Relaxed crystal structures

LiScP2O7 (P21), relaxed in r2SCAN:
{"group": "P2_1", "cell": {"a": 4.941, "b": 8.392, "c": 7.065, "beta": 109.59}, "sites": [["Li", "2a", 0.1835, 0, 0.1608], ["Sc", "2a", 0.2143, 0.3542, 0.2321], ["P", "2a", 0.2082, 0.0683, 0.5779], ["P", "2a", 0.4045, 0.676, 0.0325], ["O", "2a", 0.0527, 0.53, 0.366], ["O", "2a", 0.1372, 0.1523, 0.3762], ["O", "2a", 0.2026, 0.8185, 0.9921], ["O", "2a", 0.2419, 0.5192, 0.0145], ["O", "2a", 0.3986, 0.1973, 0.7363], ["O", "2a", 0.3911, 0.922, 0.5833], ["O", "2a", 0.3967, 0.1762, 0.0912]]}

LiSbP2O7 (P21), relaxed in r2SCAN:
{"group": "P2_1", "cell": {"a": 4.81, "b": 8.891, "c": 7.533, "beta": 104.46}, "sites": [["Li", "2a", 0.2061, 0, 0.1541], ["Sb", "2a", 0.1923, 0.3476, 0.2212], ["P", "2a", 0.2256, 0.0328, 0.5811], ["P", "2a", 0.4177, 0.668, 0.0792], ["O", "2a", 0.0733, 0.5219, 0.384], ["O", "2a", 0.2249, 0.0731, 0.3895], ["O", "2a", 0.2401, 0.8081, 1.0651], ["O", "2a", 0.229, 0.5223, 0.0457], ["O", "2a", 0.3963, 0.1632, 0.7115], ["O", "2a", 0.3889, 0.8851, 0.6503], ["O", "2a", 0.3806, 0.1643, 0.0462]]}

LiAsP2O7 (P21), relaxed in r2SCAN:
{"group": "P2_1", "cell": {"a": 4.691, "b": 8.76, "c": 7.534, "beta": 108.02}, "sites": [["Li", "2a", 0.1898, 0, 0.1476], ["As", "2a", 0.2336, 0.3615, 0.2312], ["P", "2a", 0.1734, 0.0241, 0.5679], ["P", "2a", 0.4364, 0.6649, 0.0856], ["O", "2a", 0.1306, 0.4992, 0.3964], ["O", "2a", 0.1398, 0.0649, 0.3729], ["O", "2a", 0.2504, 0.8038, 0.0737], ["O", "2a", 0.2377, 0.5137, 0.0661], ["O", "2a", 0.3423, 0.1583, 0.7011], ["O", "2a", 0.367, 0.8777, 0.6407], ["O", "2a", 0.3846, 0.1522, 0.0465]]}

LiAsP2O7 (P21), relaxed in PBEsol:
{"group": "P2_1", "cell": {"a": 4.735, "b": 8.667, "c": 7.49, "beta": 106.61}, "sites": [["Li", "2a", 0.1845, 0, 0.152], ["As", "2a", 0.2236, 0.358, 0.2236], ["P", "2a", 0.1957, 0.0309, 0.5784], ["P", "2a", 0.4263, 0.6672, 0.0741], ["O", "2a", 0.1045, 0.5078, 0.3817], ["O", "2a", 0.1655, 0.0769, 0.3827], ["O", "2a", 0.2341, 0.8067, 0.0565], ["O", "2a", 0.2375, 0.5121, 0.0514], ["O", "2a", 0.3673, 0.1661, 0.7122], ["O", "2a", 0.3837, 0.881, 0.6437], ["O", "2a", 0.3833, 0.1587, 0.0563]]}

NaScAs2O7 (C2), no spin, relaxed in r2SCAN:
{"group": "C2", "cell": {"a": 6.96, "b": 8.74, "c": 4.827, "beta": 101.97}, "sites": [["Na", "2a", 0, 0.71, 0], ["Sc", "2a", 0, 0.3249, 0], ["As", "4c", 0.2142, -0.0061, 0.4141], ["O", "2b", 0, 0.9176, 0.5], ["O", "4c", 0.3769, 0.005, 0.7195], ["O", "4c", 0.1685, 0.1624, 0.2535], ["O", "4c", 0.2616, 0.8569, 0.1962]]}

LiAsP2O7 (P1), relaxed in r2SCAN:
{"group": "P1", "cell": {"a": 5.002, "b": 6.167, "c": 4.601, "alpha": 104.28, "beta": 92.4, "gamma": 105.47}, "sites": [["Li", "1a", 0.3, 0.7, 0], ["As", "1a", 0.6502, 0.3192, 0.1319], ["P", "1a", 0.1584, 0.2045, 0.5277], ["P", "1a", 0.7809, 0.7767, 0.6812], ["O", "1a", 0.0081, 0.9508, 0.5428], ["O", "1a", 0.2836, 0.3628, 0.8343], ["O", "1a", 0.6169, 0.593, 0.3814], ["O", "1a", -0.0474, 0.3003, 0.3831], ["O", "1a", 0.5788, 0.8968, 0.8292], ["O", "1a", 0.3795, 0.1476, 0.313], ["O", "1a", 0.937, 0.6782, 0.871]]}

LiAsP2O7 (P1), no spin, relaxed in r2SCAN:
{"group": "P1", "cell": {"a": 4.906, "b": 5.929, "c": 4.625, "alpha": 95.37, "beta": 94.59, "gamma": 99.75}, "sites": [["Li", "1a", 0.248, 0.648, 0.055], ["As", "1a", 0.6703, 0.2583, 0.8342], ["P", "1a", 0.2366, 0.1619, 0.2828], ["P", "1a", 0.8449, 0.789, 0.494], ["O", "1a", 0.0487, 0.9147, 0.2644], ["O", "1a", 0.3248, 0.2324, 0.608], ["O", "1a", 0.6092, 0.6456, 0.2998], ["O", "1a", 0.0822, 0.3275, 0.147], ["O", "1a", 0.7428, 0.9939, 0.6714], ["O", "1a", 0.4883, 0.1096, 0.1194], ["O", "1a", 1.0266, 0.6802, 0.6896]]}

LiTaSi2O7 (P21), relaxed in r2SCAN:
{"group": "P2_1", "cell": {"a": 4.99, "b": 8.149, "c": 7.242, "beta": 109.14}, "sites": [["Li", "2a", 0.1643, 0, 0.1539], ["Ta", "2a", 0.216, 0.3586, 0.232], ["Si", "2a", 0.2128, 0.0817, 0.5838], ["Si", "2a", 0.4139, 0.6864, 0.0304], ["O", "2a", 0.0627, 0.5168, 0.369], ["O", "2a", 0.1369, 0.1632, 0.3688], ["O", "2a", 0.1744, 0.8288, 0.9706], ["O", "2a", 0.249, 0.5126, 0.0272], ["O", "2a", 0.3816, 0.2177, 0.7445], ["O", "2a", 0.4167, 0.9229, 0.5972], ["O", "2a", 0.3895, 0.1831, 0.1083]]}

LiAs2PO7 (P21), relaxed in r2SCAN:
{"group": "P2_1", "cell": {"a": 4.739, "b": 9.036, "c": 7.545, "beta": 110.4}, "sites": [["Li", "2a", 0.1804, 0, 0.1506], ["As", "2a", 0.2647, 0.3667, 0.2462], ["P", "2a", 0.1277, 0.0305, 0.5551], ["As", "2a", 0.4453, 0.6685, 0.0808], ["O", "2a", 0.1685, 0.5084, 0.4045], ["O", "2a", 0.0772, 0.0626, 0.355], ["O", "2a", 0.233, 0.8131, 0.0648], ["O", "2a", 0.2423, 0.5034, 0.0655], ["O", "2a", 0.3009, 0.1659, 0.681], ["O", "2a", 0.3276, 0.8899, 0.634], ["O", "2a", 0.3711, 0.1577, 0.067]]}

LiAsP2O7 (P-1), relaxed in r2SCAN:
{"group": "P-1", "cell": {"a": 4.813, "b": 7.027, "c": 9.902, "alpha": 86.36, "beta": 88.16, "gamma": 111.35}, "sites": [["Li", "2i", 0.0799, 0.8859, 0.9136], ["As", "2i", 0.6189, 0.765, 0.5646], ["P", "2i", -0.0065, 0.5513, 0.7216], ["P", "2i", 0.7025, 0.0866, 0.7735], ["O", "2i", -0.1352, 0.3167, 0.7022], ["O", "2i", -0.0888, 0.613, 0.8505], ["O", "2i", 0.8143, 0.9739, 0.6583], ["O", "2i", -0.1163, 0.6396, 0.5907], ["O", "2i", 0.3756, 0.0289, 0.771], ["O", "2i", 0.3392, 0.6082, 0.6933], ["O", "2i", 0.8436, 1.0641, 0.9013]]}

LiAsP2O7 (P21/c), relaxed in r2SCAN:
{"group": "P2_1/c", "cell": {"a": 9.416, "b": 9.028, "c": 8.762, "beta": 116.48}, "sites": [["Li", "4e", 0.1156, 0.5661, 0.9603], ["As", "4e", 0.2799, 0.5285, 0.7008], ["P", "4e", 0.4307, 0.6555, 0.256], ["P", "4e", 0.1631, 0.6343, 0.3192], ["O", "4e", 0.3517, 0.6153, 0.3775], ["O", "4e", 0.1227, 0.7953, 0.2907], ["O", "4e", 0.1514, 0.5771, 0.4839], ["O", "4e", 0.0748, 0.5366, 0.1698], ["O", "4e", 0.3477, 0.5849, 0.0873], ["O", "4e", 0.6061, 0.6107, 0.3613], ["O", "4e", 0.4309, 0.8297, 0.2494]]}
